Relaxed structures: Cmcm Zr3AlN(010) on Fd-3m YRh2(111)

3 cells of Zr3AlN(010) on 4 of YRh2(111), with [001] along [1-21]; the film is strained by +4.9% and +2.0% in the plane and −2.3% along its normal. The learned potential PET-MAD placed the film on the substrate, for up to three pairs of terminations. DFT then relaxed up to 6 Å on each side of the interface, with the rest of the substrate held and the rest of the film rigid, and the same atoms of each slab alone.

The interface (12 Al, 12 N, 48 Rh, 24 Y and 36 Zr atoms), relaxed in r2SCAN+rVV10:
132
Lattice="0 9.1634 0 -10.581 0 0 0 0 35.84" pbc="T T F"
Y -10.563 3.054 6.519
Y -5.272 3.054 6.519
Y -7.918 7.636 6.519
Y -2.627 7.636 6.519
Rh -9.272 0.745 7.906
Rh -3.981 0.745 7.906
Rh -6.582 0.751 7.915
Rh -1.292 0.751 7.915
Rh -7.928 3.078 7.909
Rh -2.638 3.078 7.909
Rh -9.228 5.332 7.915
Rh -6.626 5.326 7.906
Rh -3.937 5.332 7.915
Rh -1.336 5.326 7.906
Rh -10.573 7.659 7.909
Rh -5.283 7.659 7.909
Y -10.58 3.056 9.645
Y -5.289 3.056 9.645
Y -7.934 7.638 9.645
Y -2.644 7.638 9.645
Rh -7.936 1.528 9.987
Rh -2.645 1.528 9.987
Rh -5.291 6.109 9.987
Rh 0 6.109 9.987
Y -5.291 0 10.595
Y -0.001 0 10.595
Y -7.936 4.582 10.595
Y -2.646 4.582 10.595
Rh -7.936 0 12.215
Rh -2.645 0 12.215
Rh -9.258 2.291 12.215
Rh -6.613 2.291 12.215
Rh -3.968 2.291 12.215
Rh -1.323 2.291 12.215
Rh -5.29 4.582 12.215
Rh 0 4.582 12.215
Rh -9.258 6.873 12.215
Rh -6.613 6.873 12.215
Rh -3.968 6.873 12.215
Rh -1.323 6.873 12.215
Y 0.001 0.047 13.797
Y -7.9 4.542 13.846
Y -2.679 4.541 13.846
Y -5.29 9.131 13.801
Rh -7.913 7.643 14.347
Rh -2.667 7.642 14.347
Rh 0.001 3.053 14.37
Rh -5.29 3.083 14.478
Y 0.001 6.092 14.685
Y -7.891 1.509 14.92
Y -2.688 1.509 14.92
Y -5.29 6.069 14.899
Rh -5.289 1.359 16.415
Rh -7.867 6.014 16.413
Rh -2.71 6.014 16.413
Rh -9.234 8.367 16.435
Rh -1.343 8.367 16.433
Rh -10.579 1.457 16.471
Rh -9.274 3.75 16.527
Rh -1.304 3.75 16.527
Rh -6.616 8.31 16.624
Rh -3.961 8.311 16.624
Rh -6.639 3.652 16.91
Rh -3.938 3.652 16.91
Y -10.578 6.137 17.678
Y -8.257 1.545 18.106
Y -2.318 1.545 18.106
Y -5.288 5.848 18.064
Al -8.091 7.622 18.646
Al -2.485 7.622 18.644
Rh -8.412 5.032 18.842
Rh -2.162 5.032 18.842
Rh -10.58 8.748 18.789
Rh -5.287 1.982 18.862
Al -5.287 8.695 18.872
Al -10.577 3.636 19.327
Al -6.772 3.623 19.722
Al -3.801 3.623 19.722
Zr -10.576 0.832 20.942
Zr -10.576 6.449 20.855
Zr -6.98 0.794 21.026
Zr -3.592 0.794 21.026
Zr -7.029 6.345 21.032
Zr -3.543 6.345 21.032
Zr -8.82 3.595 21.777
Zr -1.752 3.595 21.777
Zr -5.286 3.605 22.047
N -8.804 1.258 22.347
N -1.768 1.258 22.347
N -8.808 5.955 22.336
N -1.764 5.956 22.336
N -5.286 1.246 22.425
N -5.286 5.947 22.448
Zr -8.842 8.188 22.998
Zr -5.286 8.169 23.046
Zr -1.729 8.188 22.998
Zr -10.576 5.481 23.724
Zr -10.576 1.719 23.798
Zr -7.07 1.712 23.828
Zr -3.502 1.712 23.827
Zr -7.078 5.509 23.849
Zr -3.493 5.509 23.849
Al -8.812 3.605 25.116
Al -5.285 3.605 25.116
Al -1.758 3.605 25.116
Al -10.577 8.188 25.244
Al -7.05 8.188 25.244
Al -3.523 8.188 25.244
Zr -8.814 0.913 26.607
Zr -5.287 0.913 26.607
Zr -1.76 0.913 26.607
Zr -8.81 6.3 26.608
Zr -5.284 6.3 26.608
Zr -1.757 6.3 26.608
Zr -10.576 3.608 27.345
Zr -7.049 3.608 27.345
Zr -3.522 3.608 27.345
N -7.053 1.407 28.085
N -3.526 1.407 28.085
N 0 1.407 28.085
N -10.576 5.807 28.09
N -7.049 5.807 28.09
N -3.522 5.807 28.09
Zr -10.578 8.189 28.454
Zr -7.051 8.189 28.454
Zr -3.524 8.189 28.454
Zr -8.819 1.937 29.329
Zr -5.292 1.937 29.329
Zr -1.765 1.937 29.329
Zr -8.813 5.271 29.33
Zr -5.286 5.271 29.33
Zr -1.759 5.271 29.33

The strained slab of Cmcm Zr3AlN(010) alone (12 Al, 12 N and 36 Zr atoms), relaxed in r2SCAN+rVV10:
60
Lattice="0 9.1634 0 -10.581 0 0 0 0 23.04" pbc="T T F"
Al -8.803 8.208 6.676
Al -5.282 8.208 6.675
Al -1.758 8.208 6.676
Al -10.57 3.627 6.855
Al -7.032 3.627 6.853
Al -3.533 3.627 6.854
Zr -10.572 0.921 8.004
Zr -7.043 0.923 8.007
Zr -3.52 0.923 8.006
Zr -10.572 6.332 8.005
Zr -7.043 6.33 8.007
Zr -3.519 6.33 8.007
Zr -8.802 3.627 8.995
Zr -5.282 3.627 9.005
Zr -1.76 3.627 8.994
N -8.809 1.324 9.404
N -5.281 1.323 9.407
N -1.754 1.325 9.403
N -8.809 5.929 9.404
N -5.281 5.93 9.408
N -1.754 5.929 9.404
Zr -8.809 8.209 9.965
Zr -5.282 8.209 9.966
Zr -1.754 8.209 9.965
Zr -10.572 1.714 10.867
Zr -7.046 1.713 10.871
Zr -3.517 1.713 10.87
Zr -10.572 5.54 10.868
Zr -7.046 5.541 10.872
Zr -3.517 5.541 10.871
Al -8.808 3.626 12.138
Al -5.281 3.626 12.138
Al -1.754 3.626 12.138
Al -10.573 8.209 12.266
Al -7.046 8.209 12.266
Al -3.519 8.209 12.266
Zr -8.809 0.934 13.629
Zr -5.282 0.934 13.629
Zr -1.755 0.934 13.629
Zr -8.806 6.321 13.631
Zr -5.279 6.321 13.631
Zr -1.752 6.321 13.631
Zr -10.571 3.629 14.367
Zr -7.044 3.629 14.367
Zr -3.517 3.629 14.367
N -10.576 1.428 15.107
N -7.049 1.428 15.107
N -3.522 1.428 15.107
N -10.572 5.828 15.113
N -7.045 5.828 15.113
N -3.518 5.828 15.113
Zr -10.574 8.21 15.477
Zr -7.047 8.21 15.477
Zr -3.52 8.21 15.477
Zr -8.815 1.958 16.352
Zr -5.288 1.958 16.352
Zr -1.761 1.958 16.352
Zr -8.809 5.292 16.353
Zr -5.282 5.292 16.353
Zr -1.755 5.292 16.353

The interface (12 Al, 12 N, 48 Rh, 24 Y and 36 Zr atoms), relaxed in r2SCAN+rVV10:
132
Lattice="0 9.1634 0 -10.581 0 0 0 0 38.4" pbc="T T F"
Y -10.563 3.054 7.16
Y -5.272 3.054 7.16
Y -7.918 7.636 7.16
Y -2.627 7.636 7.16
Rh -9.272 0.745 8.547
Rh -3.981 0.745 8.547
Rh -7.928 3.078 8.549
Rh -2.638 3.078 8.549
Rh -6.626 5.326 8.547
Rh -1.336 5.326 8.547
Rh -10.573 7.659 8.549
Rh -5.283 7.659 8.549
Rh -6.582 0.751 8.555
Rh -1.292 0.751 8.555
Rh -9.228 5.332 8.555
Rh -3.937 5.332 8.555
Y -10.58 3.056 10.286
Y -5.289 3.056 10.286
Y -7.934 7.638 10.286
Y -2.644 7.638 10.286
Rh -7.936 1.528 10.628
Rh -2.645 1.528 10.628
Rh -5.291 6.109 10.628
Rh 0 6.109 10.628
Y -5.291 0 11.236
Y -0.001 0 11.236
Y -7.936 4.582 11.236
Y -2.646 4.582 11.236
Rh -7.936 0 12.856
Rh -2.645 0 12.856
Rh -9.258 2.291 12.856
Rh -6.613 2.291 12.856
Rh -3.968 2.291 12.856
Rh -1.323 2.291 12.856
Rh -5.29 4.582 12.856
Rh 0 4.582 12.856
Rh -9.258 6.873 12.856
Rh -6.613 6.873 12.856
Rh -3.968 6.873 12.856
Rh -1.323 6.873 12.856
Y -7.935 4.568 14.438
Y -10.562 0.033 14.451
Y -5.307 0.032 14.452
Y -2.645 4.554 14.509
Rh -5.219 3.059 15.025
Rh -0.071 3.059 15.023
Rh -7.934 7.654 14.96
Rh -2.646 7.684 15.006
Y -5.249 6.106 15.487
Y -0.04 6.106 15.485
Y -2.644 1.528 15.598
Y -7.932 1.567 15.782
Rh -9.251 3.889 17.05
Rh -9.315 8.354 17.043
Rh -6.552 8.353 17.047
Rh -10.569 1.453 17.124
Rh -5.297 1.453 17.126
Rh -6.616 3.889 17.055
Rh -7.932 6.141 17.079
Rh -2.643 6.112 17.152
Rh -3.966 8.395 17.179
Rh -1.319 8.396 17.178
Rh -4.008 3.811 17.43
Rh -1.278 3.811 17.424
Y -10.385 6.119 18.664
Y -5.479 6.116 18.669
Y -2.643 1.577 18.834
Al -9.996 2.758 19.072
Al -5.872 2.756 19.075
Y -7.942 0.224 19.194
Rh -7.939 4.525 19.332
Rh -2.638 7.607 19.438
Al -2.639 4.93 19.469
Rh -4.951 0.31 19.934
Rh -0.343 0.315 19.941
Zr -7.928 3.153 21.429
Zr -4.345 3.253 21.408
Zr -0.93 3.253 21.409
Zr -7.929 6.653 21.353
Zr -4.279 6.941 21.437
Zr -0.995 6.941 21.438
Zr -9.738 0.407 22.209
Zr -6.119 0.406 22.207
Zr -2.635 0.473 22.15
N -9.721 2.763 22.759
N -6.133 2.763 22.759
N -2.639 2.758 22.791
N -9.687 7.28 22.769
N -6.167 7.281 22.769
N -2.636 7.296 22.865
Zr -9.696 5.03 23.377
Zr -6.159 5.032 23.376
Zr -2.637 5.021 23.422
Zr -7.927 2.318 24.226
Zr -4.391 2.319 24.219
Zr -0.882 2.319 24.219
Zr -7.927 7.72 24.183
Zr -4.406 7.719 24.262
Zr -0.867 7.719 24.262
Al -9.69 0.442 25.603
Al -6.163 0.442 25.603
Al -2.636 0.442 25.603
Al -7.927 5.023 25.61
Al -4.4 5.023 25.61
Al -0.873 5.023 25.61
Zr -9.691 3.119 26.991
Zr -6.163 3.119 26.991
Zr -2.636 3.119 26.991
Zr -9.691 6.927 26.99
Zr -6.164 6.927 26.99
Zr -2.637 6.927 26.99
Zr -7.925 0.443 27.856
Zr -4.398 0.443 27.856
Zr -0.871 0.443 27.856
N -7.929 2.716 28.436
N -4.402 2.716 28.436
N -0.875 2.716 28.436
N -7.93 7.332 28.435
N -4.403 7.332 28.435
N -0.876 7.332 28.435
Zr -7.929 5.025 28.819
Zr -4.402 5.025 28.819
Zr -0.875 5.025 28.819
Zr -9.69 2.28 29.809
Zr -6.163 2.28 29.809
Zr -2.636 2.28 29.809
Zr -9.693 7.772 29.806
Zr -6.167 7.772 29.806
Zr -2.639 7.772 29.806
Al -7.927 0.442 31.247
Al -4.4 0.442 31.247
Al -0.873 0.442 31.247

The strained slab of Cmcm Zr3AlN(010) alone (12 Al, 12 N and 36 Zr atoms), relaxed in r2SCAN+rVV10:
60
Lattice="0 9.1634 0 -10.581 0 0 0 0 25.6" pbc="T T F"
Al -9.679 5.047 7.19
Al -6.155 5.047 7.189
Al -2.623 5.047 7.189
Zr -7.916 3.231 8.616
Zr -4.389 3.234 8.615
Zr -0.862 3.231 8.616
Zr -7.916 6.862 8.616
Zr -4.389 6.859 8.615
Zr -0.862 6.862 8.616
Zr -9.679 0.465 9.652
Zr -6.153 0.465 9.651
Zr -2.625 0.465 9.651
N -9.679 2.755 9.968
N -6.152 2.755 9.968
N -2.626 2.755 9.967
N -9.679 7.338 9.968
N -6.152 7.338 9.967
N -2.626 7.338 9.967
Zr -9.68 5.046 10.546
Zr -6.153 5.046 10.546
Zr -2.625 5.046 10.546
Zr -7.916 2.352 11.465
Zr -4.389 2.352 11.464
Zr -0.862 2.352 11.465
Zr -7.916 7.741 11.464
Zr -4.389 7.741 11.463
Zr -0.862 7.741 11.464
Al -9.679 0.465 12.803
Al -6.152 0.465 12.803
Al -2.625 0.465 12.803
Al -7.916 5.046 12.811
Al -4.389 5.046 12.811
Al -0.862 5.046 12.811
Zr -9.679 3.142 14.192
Zr -6.152 3.142 14.192
Zr -2.625 3.142 14.192
Zr -9.68 6.951 14.191
Zr -6.153 6.951 14.191
Zr -2.626 6.951 14.191
Zr -7.914 0.466 15.057
Zr -4.387 0.466 15.057
Zr -0.86 0.466 15.057
N -7.918 2.74 15.636
N -4.391 2.74 15.636
N -0.864 2.74 15.636
N -7.919 7.355 15.635
N -4.392 7.355 15.635
N -0.865 7.355 15.635
Zr -7.918 5.048 16.02
Zr -4.391 5.048 16.02
Zr -0.864 5.048 16.02
Zr -9.679 2.303 17.01
Zr -6.152 2.303 17.01
Zr -2.625 2.303 17.01
Zr -9.682 7.796 17.007
Zr -6.155 7.796 17.007
Zr -2.628 7.796 17.007
Al -7.915 0.465 18.448
Al -4.388 0.465 18.448
Al -0.861 0.465 18.448

The interface (12 Al, 12 N, 48 Rh, 24 Y and 36 Zr atoms), relaxed in r2SCAN+rVV10:
132
Lattice="0 9.1634 0 -10.581 0 0 0 0 38.4" pbc="T T F"
Y -10.563 3.054 7.55
Y -5.272 3.054 7.55
Y -7.918 7.636 7.55
Y -2.627 7.636 7.55
Rh -9.272 0.745 8.937
Rh -3.981 0.745 8.937
Rh -6.582 0.751 8.946
Rh -1.292 0.751 8.946
Rh -7.928 3.078 8.94
Rh -2.638 3.078 8.94
Rh -9.228 5.332 8.946
Rh -6.626 5.326 8.937
Rh -3.937 5.332 8.946
Rh -1.336 5.326 8.937
Rh -10.573 7.659 8.94
Rh -5.283 7.659 8.94
Y -10.58 3.056 10.676
Y -5.289 3.056 10.676
Y -7.934 7.638 10.676
Y -2.644 7.638 10.676
Rh -7.936 1.528 11.019
Rh -2.645 1.528 11.019
Rh -5.291 6.109 11.019
Rh 0 6.109 11.019
Y -5.291 0 11.627
Y -0.001 0 11.627
Y -7.936 4.582 11.627
Y -2.646 4.582 11.627
Rh -7.936 0 13.246
Rh -2.645 0 13.246
Rh -9.258 2.291 13.246
Rh -6.613 2.291 13.246
Rh -3.968 2.291 13.246
Rh -1.323 2.291 13.246
Rh -5.29 4.582 13.246
Rh 0 4.582 13.246
Rh -9.258 6.873 13.246
Rh -6.613 6.873 13.246
Rh -3.968 6.873 13.246
Rh -1.323 6.873 13.246
Y 0 0.016 14.872
Y -7.912 4.526 14.864
Y -2.667 4.525 14.864
Y -5.289 9.146 14.871
Rh -10.58 3.055 15.431
Rh -7.952 7.649 15.364
Rh -2.627 7.648 15.364
Rh -5.289 3.076 15.521
Y 0.001 6.068 15.722
Y -7.914 1.488 15.928
Y -2.665 1.488 15.929
Y -5.289 6.065 15.857
Rh -7.912 5.962 17.337
Rh -2.665 5.961 17.338
Rh -10.58 1.437 17.486
Rh -5.288 1.369 17.526
Rh -6.615 8.218 17.536
Rh -3.962 8.217 17.537
Rh -9.241 8.336 17.534
Rh -1.336 8.335 17.534
Rh -9.259 3.68 17.634
Rh -1.317 3.68 17.633
Rh -6.654 3.663 17.847
Rh -3.921 3.661 17.853
Y -10.575 6.088 18.672
Y -5.286 5.778 18.967
Y -7.873 1.208 19.054
Y -2.701 1.206 19.055
Rh -5.287 8.919 19.685
Rh -8.384 5.115 19.829
Rh -2.183 5.118 19.83
Rh -10.575 0.413 19.944
Zr -10.573 3.377 20.808
Zr -7.074 7.343 21.086
Zr -3.492 7.345 21.085
Zr -7.067 3.514 21.157
Zr -3.498 3.514 21.157
Zr -10.573 7.362 21.3
Zr -5.282 0.744 22.058
Zr -8.877 0.813 22.148
Zr -1.688 0.813 22.148
N -8.818 3.083 22.51
N -5.282 3.056 22.501
N -1.747 3.083 22.51
N -5.282 7.628 22.605
N -8.77 7.676 22.564
N -1.795 7.676 22.564
Zr -8.799 5.351 23.022
Zr -1.766 5.351 23.021
Zr -5.282 5.374 23.056
Zr -10.573 2.769 23.914
Zr -7.029 2.703 23.996
Zr -3.535 2.703 23.996
Zr -7.042 8.006 24.001
Zr -3.523 8.006 24
Zr -10.573 8.017 24.058
Al -8.812 0.803 25.337
Al -5.282 0.784 25.343
Al -1.753 0.803 25.337
Al -10.573 5.357 25.356
Al -7.054 5.356 25.362
Al -3.51 5.355 25.362
Zr -8.807 3.438 26.741
Zr -5.28 3.438 26.741
Zr -1.754 3.438 26.741
Zr -8.81 7.284 26.738
Zr -5.283 7.284 26.738
Zr -1.756 7.284 26.738
Zr -10.572 0.779 27.647
Zr -7.045 0.779 27.647
Zr -3.518 0.779 27.647
N -10.575 3.057 28.183
N -7.048 3.057 28.183
N -3.521 3.057 28.183
N -10.576 7.661 28.178
N -7.049 7.661 28.178
N -3.522 7.661 28.178
Zr -10.575 5.361 28.601
Zr -7.048 5.361 28.601
Zr -3.521 5.361 28.601
Zr -8.808 2.681 29.603
Zr -5.281 2.681 29.603
Zr -1.754 2.681 29.603
Zr -8.81 8.037 29.601
Zr -5.283 8.037 29.601
Zr -1.756 8.037 29.601
Al -8.813 5.36 30.808
Al -5.286 5.36 30.808
Al -1.759 5.36 30.808
Al -10.572 0.775 30.905
Al -7.045 0.775 30.905
Al -3.518 0.775 30.905

The strained slab of Cmcm Zr3AlN(010) alone (12 Al, 12 N and 36 Zr atoms), relaxed in r2SCAN+rVV10:
60
Lattice="0 9.1634 0 -10.581 0 0 0 0 23.04" pbc="T T F"
Zr -10.568 3.557 6.726
Zr -7.042 3.557 6.726
Zr -3.515 3.557 6.726
Zr -10.568 7.089 6.726
Zr -7.041 7.089 6.726
Zr -3.515 7.089 6.726
Zr -8.805 0.741 7.609
Zr -5.278 0.741 7.609
Zr -1.751 0.741 7.609
N -8.805 3.067 7.941
N -5.278 3.067 7.941
N -1.751 3.067 7.941
N -8.805 7.579 7.94
N -5.278 7.579 7.94
N -1.751 7.579 7.94
Zr -8.805 5.323 8.611
Zr -5.278 5.323 8.611
Zr -1.751 5.323 8.611
Zr -10.568 2.642 9.453
Zr -7.041 2.642 9.453
Zr -3.514 2.642 9.453
Zr -10.568 8.004 9.452
Zr -7.041 8.004 9.452
Zr -3.514 8.004 9.452
Al -8.805 0.741 10.781
Al -5.278 0.741 10.781
Al -1.751 0.741 10.781
Al -10.568 5.322 10.872
Al -7.041 5.322 10.872
Al -3.514 5.322 10.872
Zr -8.803 3.4 12.187
Zr -5.276 3.4 12.187
Zr -1.749 3.4 12.187
Zr -8.805 7.246 12.184
Zr -5.278 7.246 12.184
Zr -1.751 7.246 12.184
Zr -10.568 0.74 13.093
Zr -7.04 0.74 13.093
Zr -3.513 0.74 13.093
N -10.57 3.018 13.629
N -7.043 3.018 13.629
N -3.516 3.018 13.629
N -10.572 7.622 13.624
N -7.045 7.622 13.624
N -3.518 7.622 13.624
Zr -10.57 5.322 14.047
Zr -7.043 5.322 14.047
Zr -3.516 5.322 14.047
Zr -8.804 2.643 15.049
Zr -5.277 2.643 15.049
Zr -1.75 2.643 15.049
Zr -8.805 7.998 15.047
Zr -5.278 7.998 15.047
Zr -1.751 7.998 15.047
Al -8.808 5.322 16.255
Al -5.281 5.322 16.255
Al -1.754 5.322 16.255
Al -10.568 0.737 16.351
Al -7.041 0.737 16.351
Al -3.514 0.737 16.351
